Relaxed surfaces of Al3Ga2Rh4 (I4/mmm)

Miller indices refer to the conventional cell with roughly a = 3.0 Å, c = 27.4 Å. A slab's termination, or an adsorbate's site, needn't be the most stable one. Unless it was free, the lattice is the bulk crystal's, which may come from another functional.

A (001) slab with H added as an adsorbate (Al12Ga8HRh16), relaxed in r2SCAN with the first 20 atoms held:
37
Lattice="6.075 0 0 0 6.075 0 0 0 25.9613" pbc="T T F"
Ga 0 0 5.899
Ga 3.038 0 5.899
Ga 0 3.038 5.899
Ga 3.038 3.038 5.899
Rh 1.519 1.519 7.321
Rh 4.556 1.519 7.321
Rh 1.519 4.556 7.321
Rh 4.556 4.556 7.321
Al 0 0 8.806
Al 3.038 0 8.806
Al 0 3.038 8.806
Al 3.038 3.038 8.806
Rh 1.519 1.519 10.26
Rh 4.556 1.519 10.26
Rh 1.519 4.556 10.26
Rh 4.556 4.556 10.26
Al 0 0 11.731
Al 3.038 0 11.731
Al 0 3.038 11.731
Al 3.038 3.038 11.731
Rh 1.519 1.519 13.199
Rh 4.556 1.519 13.199
Rh 1.519 4.556 13.199
Rh 4.556 4.556 13.199
Al 3.038 0 14.643
Al 0 3.038 14.643
Al 0 0 14.669
Al 3.038 3.038 14.664
Rh 1.499 1.499 16.151
Rh 4.576 1.499 16.151
Rh 1.499 4.576 16.151
Rh 4.576 4.576 16.151
Ga 3.038 0 17.506
Ga 0 3.038 17.506
Ga 3.038 3.038 17.501
Ga 0 0 17.749
H 0 0 19.3

A (001) slab with H added as an adsorbate (Al12Ga8HRh16), relaxed in r2SCAN with the first 20 atoms held:
37
Lattice="6.075 0 0 0 6.075 0 0 0 25.9613" pbc="T T F"
Ga 0 0 5.899
Ga 3.038 0 5.899
Ga 0 3.038 5.899
Ga 3.038 3.038 5.899
Rh 1.519 1.519 7.321
Rh 4.556 1.519 7.321
Rh 1.519 4.556 7.321
Rh 4.556 4.556 7.321
Al 0 0 8.806
Al 3.038 0 8.806
Al 0 3.038 8.806
Al 3.038 3.038 8.806
Rh 1.519 1.519 10.26
Rh 4.556 1.519 10.26
Rh 1.519 4.556 10.26
Rh 4.556 4.556 10.26
Al 0 0 11.731
Al 3.038 0 11.731
Al 0 3.038 11.731
Al 3.038 3.038 11.731
Rh 1.519 1.519 13.169
Rh 4.556 1.519 13.226
Rh 1.519 4.556 13.169
Rh 4.556 4.556 13.226
Al 3.067 0 14.683
Al 6.046 0 14.683
Al 3.069 3.038 14.674
Al 6.043 3.038 14.674
Rh 1.519 1.504 16.034
Rh 1.519 4.571 16.034
Rh 4.556 1.502 16.298
Rh 4.556 4.573 16.298
Ga 0.114 3.038 17.526
Ga 2.924 3.038 17.526
Ga 0.148 0 17.744
Ga 2.889 0 17.744
H 1.519 0 18.958
